Relaxed structures: Im-3m Li(110) on Im-3m Cr(110)

6 cells of Li(110) on 4 of Cr(110), with [1-1-1] along [001]; the film is strained by −1.9% and −1.9% in the plane and +1.3% along its normal. The learned potential PET-MAD placed the film on the substrate, for up to three pairs of terminations. DFT then relaxed up to 6 Å on each side of the interface, with the rest of the substrate held and the rest of the film rigid, and the same atoms of each slab alone.

The strained slab of Im-3m Li(110) alone (Li30), relaxed in r2SCAN+rVV10:
30
Lattice="5.9016 0 0 0 8.346 0 0 0 23.04" pbc="T T F"
Li 1.564 0.035 6.703
Li 4.515 0.035 6.703
Li 2.547 2.817 6.703
Li 5.498 2.817 6.703
Li 0.58 5.599 6.703
Li 3.531 5.599 6.703
Li 0.579 1.421 9.085
Li 3.529 1.421 9.085
Li 1.562 4.203 9.085
Li 4.513 4.203 9.085
Li 2.546 6.985 9.085
Li 5.497 6.985 9.085
Li 1.561 0.025 11.517
Li 4.512 0.025 11.517
Li 2.545 2.807 11.517
Li 5.496 2.807 11.517
Li 0.578 5.589 11.517
Li 3.528 5.589 11.517
Li 0.577 1.419 13.954
Li 3.528 1.419 13.954
Li 1.561 4.201 13.954
Li 4.512 4.201 13.954
Li 2.545 6.983 13.954
Li 5.495 6.983 13.954
Li 1.565 0.034 16.337
Li 4.515 0.034 16.337
Li 2.548 2.817 16.337
Li 5.499 2.817 16.337
Li 0.581 5.599 16.337
Li 3.532 5.599 16.337
